Relaxed structures: C2/m TaTe2(20-1) on P63/mmc Ru(10-11)

3 cells of TaTe2(20-1) on 8 of Ru(10-11), with [132] along [1-210]; the film is strained by +1.7% and −3.1% in the plane and +0.5% along its normal. The learned potential PET-MAD placed the film on the substrate, for up to three pairs of terminations. DFT then relaxed up to 6 Å on each side of the interface, with the rest of the substrate held and the rest of the film rigid, and the same atoms of each slab alone.

The interface (96 Ru, 18 Ta and 36 Te atoms), relaxed in r2SCAN+rVV10:
150
Lattice="10.7966 0 0 -5.3983 9.7305 0 0 0 38.4" pbc="T T F"
Ru -0.001 4.692 7.505
Ru 2.698 4.692 7.505
Ru 5.397 4.692 7.505
Ru 8.096 4.692 7.505
Ru -4.05 9.557 7.505
Ru -1.351 9.557 7.505
Ru 1.348 9.557 7.505
Ru 4.048 9.557 7.505
Ru -1.35 2.472 7.789
Ru 1.349 2.472 7.789
Ru 4.049 2.472 7.789
Ru 6.748 2.472 7.789
Ru -2.699 7.337 7.789
Ru 0 7.337 7.789
Ru 2.699 7.337 7.789
Ru 5.398 7.337 7.789
Ru -0.002 0.918 9.461
Ru 2.697 0.918 9.461
Ru 5.396 0.918 9.461
Ru 8.095 0.918 9.461
Ru -1.352 5.783 9.461
Ru 1.348 5.783 9.461
Ru 4.047 5.783 9.461
Ru 6.746 5.783 9.461
Ru 0 3.544 9.765
Ru 2.699 3.544 9.765
Ru 5.398 3.544 9.765
Ru 8.097 3.544 9.765
Ru -4.049 8.409 9.765
Ru -1.35 8.409 9.765
Ru 1.349 8.409 9.765
Ru 4.048 8.409 9.765
Ru 1.349 2.057 11.514
Ru 4.048 2.057 11.514
Ru 6.747 2.057 11.514
Ru 9.446 2.057 11.514
Ru -2.7 6.922 11.514
Ru -0.001 6.922 11.514
Ru 2.698 6.922 11.514
Ru 5.398 6.922 11.514
Ru -1.35 4.677 11.851
Ru 1.349 4.677 11.851
Ru 4.048 4.677 11.851
Ru 6.747 4.677 11.851
Ru -2.7 9.542 11.851
Ru -0.001 9.542 11.851
Ru 2.699 9.542 11.851
Ru 5.398 9.542 11.851
Ru -0.001 3.188 13.534
Ru 2.701 3.188 13.533
Ru -4.05 8.05 13.544
Ru -1.35 8.049 13.542
Ru 1.346 8.045 13.544
Ru 4.047 8.047 13.546
Ru 5.401 3.19 13.552
Ru 8.094 3.188 13.551
Ru 1.353 0.947 13.877
Ru 4.056 0.947 13.886
Ru 6.752 0.942 13.887
Ru 9.444 0.947 13.887
Ru -2.701 5.807 13.888
Ru -0.003 5.814 13.884
Ru 2.713 5.816 13.885
Ru 5.408 5.809 13.89
Ru -1.354 4.334 15.603
Ru 1.353 4.337 15.57
Ru 4.051 4.335 15.604
Ru -2.717 9.208 15.609
Ru -0.007 9.217 15.608
Ru 2.701 9.215 15.614
Ru 5.41 9.206 15.611
Ru 6.747 4.324 15.66
Ru 0.018 2.093 15.932
Ru 2.693 2.091 15.935
Ru 5.394 2.105 15.941
Ru 8.102 2.105 15.939
Ru -1.349 6.961 15.963
Ru 1.363 6.956 15.976
Ru 4.047 6.956 15.975
Ru 6.754 6.951 15.976
Ru 4.042 0.544 17.562
Ru 6.748 0.52 17.575
Ru 9.454 0.542 17.56
Ru 1.347 0.556 17.624
Ru -2.701 5.422 17.618
Ru 0.012 5.428 17.567
Ru 2.696 5.417 17.603
Ru 5.41 5.42 17.615
Ru 1.359 3.17 17.841
Ru -1.3 3.185 17.911
Ru 4.011 3.193 17.919
Ru 0.011 8.034 17.914
Ru 2.706 8.034 17.934
Ru -2.694 8.059 17.919
Ru 5.413 8.054 17.925
Ru 6.762 3.083 18.09
Te 5.016 1.611 19.805
Te 8.498 1.611 19.826
Te -0.542 4.865 20.046
Te 6.744 4.952 19.95
Te 1.366 1.803 20.18
Te 3.177 4.917 20.151
Te 1.308 8.041 20.349
Te -2.268 8.119 20.544
Te 4.995 8.122 20.554
Ta 3.555 2.688 21.945
Ta 5.027 0.021 21.981
Ta -0.824 2.755 21.955
Ta 6.742 2.785 22.01
Ta -2.346 5.579 21.976
Ta 1.182 5.602 22.001
Ta 5.125 5.581 21.999
Ta 3.02 9.725 21.967
Ta -3.987 9.718 22.122
Te 3.117 7.132 23.374
Te -0.495 7.195 23.477
Te 6.766 7.198 23.592
Te 1.353 3.624 23.688
Te 10.262 0.671 23.879
Te 3.246 0.695 23.981
Te 6.74 0.696 23.975
Te 4.996 3.825 24.027
Te 8.497 3.829 24.014
Te 1.203 1.766 26.936
Te 3.002 5.01 26.936
Te 4.802 8.253 26.936
Te 8.543 1.698 26.992
Te -0.455 4.942 26.992
Te 1.345 8.185 26.992
Te 4.841 1.754 27.471
Te 6.641 4.998 27.471
Te -2.356 8.241 27.471
Ta -0.555 2.865 28.919
Ta 2.663 3.067 28.852
Ta 1.245 6.109 28.919
Ta 4.463 6.31 28.852
Ta 3.044 9.352 28.919
Ta -4.535 9.554 28.852
Ta 7.041 2.636 28.994
Ta -1.956 5.88 28.994
Ta -0.156 9.123 28.994
Te 3.053 0.71 30.413
Te 4.852 3.954 30.413
Te 6.651 7.197 30.413
Te 6.679 0.705 30.916
Te 10.174 0.771 30.851
Te 8.479 3.949 30.916
Te 1.176 4.015 30.851
Te -0.518 7.192 30.916
Te 2.976 7.258 30.851

The strained slab of C2/m TaTe2(20-1) alone (18 Ta and 36 Te atoms), relaxed in r2SCAN+rVV10:
54
Lattice="10.7966 0 0 -5.3983 9.7305 0 0 0 24" pbc="T T F"
Te 8.633 1.515 6.607
Te -0.368 4.692 6.579
Te 6.913 4.711 6.564
Te -2.133 7.842 6.598
Te 1.404 7.894 6.572
Te 5.168 1.383 6.775
Te 1.458 1.45 7.135
Te 3.242 4.669 7.128
Te 5.032 7.932 7.116
Ta 1.07 5.972 8.537
Ta 2.855 9.235 8.467
Ta -0.689 2.794 8.559
Ta 6.984 2.825 8.591
Ta -2.158 5.742 8.594
Ta -0.449 8.79 8.585
Ta 3.66 2.321 8.719
Ta 5.46 5.577 8.656
Ta -3.568 8.772 8.663
Te 10.464 0.38 10.03
Te 3.285 6.883 10.029
Te 1.505 3.634 10.074
Te 6.751 0.474 10.384
Te 3.304 0.329 10.575
Te 5.131 3.65 10.599
Te 8.642 3.706 10.596
Te -0.406 6.872 10.563
Te 6.903 6.851 10.6
Te 1.29 1.656 13.426
Te 3.09 4.9 13.426
Te 4.889 8.143 13.426
Te 8.63 1.588 13.482
Te -0.367 4.831 13.482
Te 1.432 8.075 13.482
Te 4.929 1.644 13.96
Te 6.728 4.887 13.96
Te -2.269 8.131 13.96
Ta 2.751 2.957 15.341
Ta 4.55 6.2 15.341
Ta -4.447 9.444 15.341
Ta -0.467 2.755 15.409
Ta 1.332 5.998 15.409
Ta 3.132 9.242 15.409
Ta 7.129 2.526 15.483
Ta -1.869 5.769 15.483
Ta -0.069 9.013 15.483
Te 3.14 0.6 16.903
Te 4.939 3.844 16.903
Te 6.738 7.087 16.903
Te 10.261 0.661 17.34
Te 1.264 3.904 17.34
Te 3.063 7.148 17.34
Te 6.767 0.595 17.405
Te 8.566 3.839 17.405
Te -0.431 7.082 17.405
